Relaxed structures from a DFT study of interstitial H in amorphous InGaZnO4

They can include metastable forms and reference structures, such as a clean host or a free molecule. Learned potentials proposed many of the starting structures, and made any amorphous part.

A periodic cell (Ga24HIn24O96Zn24, charge -1), relaxed in r2SCAN:
169
Lattice="12.747 0 0 0 12.747 0 0 0 12.747" pbc="T T T"
O 2.646 4.424 0.037
In 8.61 1.77 0.113
O 6.757 2.919 0.054
O 3.807 7.021 0.202
O 10.414 6.993 0.21
Zn 0.798 9.15 0.169
In 7.041 10.181 0.169
O 9.748 3.477 0.27
O 6.767 5.712 0.334
O 8.227 12.303 0.303
Zn 5.042 2.037 0.465
O 6.008 8.362 0.565
Ga 9.982 11.531 0.561
In 3.32 11.613 0.641
O 11.298 0.071 0.729
O 9.059 9.672 0.678
O 0.97 7.187 0.866
O 1.506 12.633 1.088
Zn 3.919 8.698 1.298
O 3.941 0.809 1.459
O 12.681 10.219 1.472
In 0.136 4.319 1.692
Zn 6.964 7.118 1.687
Zn 3.417 4.109 1.785
Zn 6.728 4.212 1.767
Ga 10.322 6.976 2.012
Zn 9.962 3.854 2.102
O 8.186 1.736 2.215
O 5.094 3.234 2.153
Zn 12.477 12.138 2.158
Ga 2.161 1.169 2.314
O 1.864 3.009 2.338
O 11.585 2.82 2.449
O 3.873 10.446 2.406
O 7.023 10.379 2.369
O 9.656 11.466 2.531
In 7.796 12.483 2.51
O 11.108 5.45 2.606
O 8.562 7.286 2.678
O 10.917 8.451 2.93
In 8.957 9.411 2.857
O 8.259 4.398 2.956
In 1.462 6.713 3.008
O 3.401 7.785 2.97
Ga 12.403 9.488 3.129
Zn 5.088 1.573 3.223
O 6.203 6.162 3.256
Ga 5.457 10.656 3.323
O 0.583 0.824 3.418
O 3.158 5.162 3.474
O 5.91 12.462 3.606
Ga 4.467 6.481 3.73
O 3.259 1.448 3.954
O 1.105 8.716 3.972
O 11.999 11.087 3.952
Ga 11.955 2.128 4.09
Zn 2.953 9.56 4.111
In 8.365 2.566 4.192
Ga 7.961 5.904 4.197
In 2.353 3.408 4.498
O 8.367 0.285 4.614
In 10.084 11.732 4.63
In 11.351 5.262 4.711
O 5.107 9.53 4.707
O 6.404 2.026 4.882
O 10.23 3.335 4.852
O 0.447 6.251 4.881
O 8.961 9.849 4.873
Zn 0.445 12.31 4.873
O 0.298 3.419 5.005
O 9.629 6.391 5
O 2.364 11.442 4.968
O 11.248 0.775 5.118
Ga 6.633 0.198 5.421
Ga 3.232 0.278 5.37
O 7.569 4.536 5.546
O 4.457 6.946 5.494
O 3.947 3.598 5.849
Zn 5.855 3.589 5.889
O 7.35 7.233 5.867
Ga 5.758 8.242 5.863
In 0.565 7.893 6.11
In 9.474 8.19 6.1
O 11.525 8.918 6.111
O 4.849 12.574 6.052
O 2.234 1.309 6.534
Zn 3.748 5.536 6.56
O 2.244 9.043 6.645
Zn 9.626 3.856 6.681
O 10.143 11.678 6.744
Zn 1.871 10.874 6.805
O 0.202 11.99 6.784
Ga 0.222 3.86 6.933
O 11.426 4.922 6.882
O 1.937 4.568 7.036
Ga 7.318 5.71 7.12
Zn 11.714 10.512 7.106
O 7.122 12.223 7.134
In 10.857 0.879 7.239
O 5.623 4.962 7.383
O 12.551 2.151 7.507
O 9.277 2.13 7.573
O 5.553 8.869 7.562
Ga 8.605 11.311 7.699
In 3.176 2.846 7.783
O 8.421 9.466 7.808
Ga 1.064 0.596 7.888
O 10.158 7.226 8.031
O 8.661 4.79 8.092
In 5.181 12.332 8.073
O 3.466 6.801 8.211
In 3.612 8.901 8.243
O 0.335 7.173 8.266
O 4.762 1.643 8.375
O 2.271 11.92 8.407
Ga 11.598 5.974 8.506
O 7.037 6.79 8.812
Zn 9.995 9 8.934
O 0.14 4.476 8.969
In 1.831 5.708 9.03
O 11.666 9.98 9.008
O 11.899 0.37 9.117
O 1.8 1.817 9.201
In 5.108 5.898 9.198
O 4.641 10.665 9.224
In 6.838 8.889 9.313
O 9.401 11.709 9.306
O 3.45 4.31 9.365
In 8.745 2.869 9.46
In 8.947 6.315 9.647
In 12.537 2.478 9.74
Zn 0.285 8.612 9.666
O 2.149 9.372 9.749
O 6.702 3.304 9.939
Ga 5.574 1.91 10.011
Ga 11.313 11.566 10.033
O 6.084 0.126 10.085
Ga 2.009 11.208 10.103
O 10.691 3.094 10.262
O 10.967 5.956 10.316
O 8.858 8.312 10.416
O 5.091 7.887 10.52
Zn 8.085 12.235 10.617
O 6.954 10.454 10.774
Zn 2.618 1.258 10.873
O 8.573 1.317 10.872
O 1.963 6.729 10.875
Ga 5.17 11.419 10.859
O 0.392 11.548 10.91
O 8.641 4.748 10.984
Zn 3.687 4.051 11.244
O 5.317 5.237 11.152
Zn 3.195 8.368 11.19
O 3.226 12.155 11.165
O 4.282 2.173 11.367
O 12.329 8.447 11.466
O 0.778 1.829 11.639
Ga 6.949 4.338 11.611
Ga 10.548 4.37 11.595
O 10.491 10.908 11.593
In 10.254 8.808 11.918
Zn 12.182 6.571 12.046
Ga 5.476 6.884 12.164
H 0.756 2.578 12.254
Zn 0.12 0.02 12.371
O 12.272 4.655 12.41
Ga 2.186 6.193 12.626
O 2.712 9.622 12.659
O 5.284 11.305 12.676

A periodic cell (Ga24HIn24O96Zn24, charge -1), relaxed in HSE06:
169
Lattice="12.747 0 0 0 12.747 0 0 0 12.747" pbc="T T T"
O 6.755 2.917 0.039
O 2.682 4.445 0.038
In 8.595 1.776 0.115
O 3.808 7.039 0.16
O 10.403 7.03 0.22
Zn 0.799 9.147 0.164
In 7.029 10.176 0.163
O 9.737 3.469 0.272
O 6.747 5.703 0.331
O 8.224 12.321 0.316
Zn 5.029 2.035 0.458
O 6.019 8.356 0.554
Ga 9.968 11.543 0.551
In 3.329 11.605 0.634
O 11.31 0.045 0.736
O 9.046 9.694 0.664
O 0.974 7.204 0.83
O 1.53 12.643 1.072
Zn 3.907 8.687 1.293
O 3.959 0.786 1.471
O 12.745 10.212 1.507
Zn 6.733 4.186 1.746
In 0.151 4.37 1.739
Zn 6.959 7.103 1.684
Zn 3.411 4.116 1.802
Ga 10.305 6.994 2.018
O 5.093 3.22 2.136
Zn 9.97 3.867 2.097
Zn 12.501 12.116 2.148
O 8.171 1.734 2.214
Ga 2.18 1.162 2.311
O 1.883 2.991 2.347
O 3.887 10.437 2.404
O 7.023 10.386 2.359
O 11.611 2.861 2.47
O 9.649 11.468 2.531
In 7.802 12.483 2.511
O 11.062 5.468 2.626
O 8.553 7.314 2.671
In 8.954 9.425 2.849
O 10.909 8.475 2.91
O 8.243 4.398 2.956
In 1.441 6.67 3.017
O 3.379 7.755 2.957
Ga 12.407 9.479 3.143
Zn 5.09 1.564 3.221
O 6.199 6.196 3.277
Ga 5.467 10.65 3.326
O 0.598 0.806 3.408
O 3.191 5.139 3.51
O 5.928 12.452 3.612
Ga 4.46 6.488 3.748
O 3.267 1.433 3.965
O 1.1 8.69 3.983
O 11.993 11.078 3.959
Ga 12.002 2.119 4.075
Zn 2.942 9.551 4.073
In 8.367 2.57 4.178
Ga 7.942 5.903 4.199
In 2.376 3.389 4.495
O 8.375 0.291 4.603
In 10.088 11.742 4.619
In 11.311 5.276 4.72
O 5.115 9.518 4.701
O 6.422 2.031 4.881
O 10.2 3.357 4.859
O 0.399 6.258 4.908
O 8.977 9.854 4.86
Zn 0.456 12.292 4.861
O 0.336 3.393 5.008
O 9.601 6.41 4.998
O 2.378 11.438 4.977
O 11.245 0.793 5.098
Ga 6.646 0.205 5.413
Ga 3.243 0.273 5.384
O 7.545 4.557 5.548
O 4.444 6.953 5.507
O 3.942 3.58 5.872
Zn 5.852 3.591 5.894
O 7.341 7.248 5.894
Ga 5.748 8.243 5.88
In 0.544 7.888 6.126
In 9.463 8.2 6.093
O 11.513 8.912 6.133
O 4.865 12.586 6.057
O 2.246 1.29 6.551
Zn 3.748 5.531 6.575
Zn 9.623 3.851 6.698
O 2.198 9.036 6.699
O 10.139 11.699 6.728
Zn 1.864 10.877 6.805
O 0.195 11.993 6.766
Ga 0.229 3.861 6.917
O 11.427 4.91 6.881
O 1.939 4.565 7.048
Ga 7.316 5.717 7.125
Zn 11.7 10.525 7.102
O 7.135 12.229 7.124
In 10.87 0.887 7.216
O 5.619 4.979 7.394
O 12.555 2.154 7.499
O 9.308 2.13 7.605
O 5.539 8.864 7.581
Ga 8.615 11.315 7.691
In 3.168 2.838 7.794
O 8.426 9.474 7.801
Ga 1.054 0.587 7.889
O 10.154 7.208 8.025
O 8.649 4.788 8.096
In 5.212 12.347 8.068
O 3.459 6.807 8.228
O 0.328 7.16 8.272
In 3.602 8.901 8.251
O 4.75 1.635 8.392
O 2.225 11.909 8.418
Ga 11.599 5.961 8.509
O 7.046 6.791 8.825
Zn 10.002 8.979 8.917
O 0.141 4.471 8.964
In 1.828 5.699 9.028
O 11.662 9.981 9
O 11.901 0.366 9.093
O 1.791 1.818 9.195
In 5.106 5.923 9.191
O 4.621 10.701 9.198
In 6.855 8.876 9.307
O 9.402 11.711 9.295
O 3.446 4.313 9.357
In 8.766 2.858 9.481
In 8.955 6.303 9.645
In 12.534 2.476 9.715
Zn 0.286 8.608 9.668
O 2.157 9.371 9.763
O 6.726 3.276 9.944
Ga 5.577 1.905 10.014
Ga 11.314 11.564 10.022
O 6.092 0.124 10.084
Ga 2.001 11.205 10.111
O 10.706 3.082 10.284
O 10.963 5.936 10.314
O 8.874 8.301 10.407
O 5.103 7.889 10.512
Zn 8.091 12.236 10.607
O 6.945 10.438 10.762
Ga 5.17 11.414 10.839
Zn 2.614 1.257 10.862
O 8.588 1.313 10.886
O 1.96 6.711 10.865
O 0.383 11.557 10.905
O 8.646 4.745 10.984
O 5.341 5.244 11.125
Zn 3.707 4.064 11.234
Zn 3.196 8.355 11.195
O 3.22 12.155 11.163
O 4.281 2.177 11.361
O 12.306 8.462 11.459
O 0.766 1.841 11.621
Ga 6.955 4.334 11.598
Ga 10.561 4.362 11.607
O 10.481 10.918 11.584
In 10.241 8.823 11.912
Zn 12.171 6.59 12.086
H 0.73 2.583 12.236
Ga 5.484 6.887 12.151
Zn 0.127 0.035 12.368
O 12.256 4.669 12.457
Ga 2.185 6.196 12.619
O 2.719 9.631 12.658
O 5.281 11.292 12.652
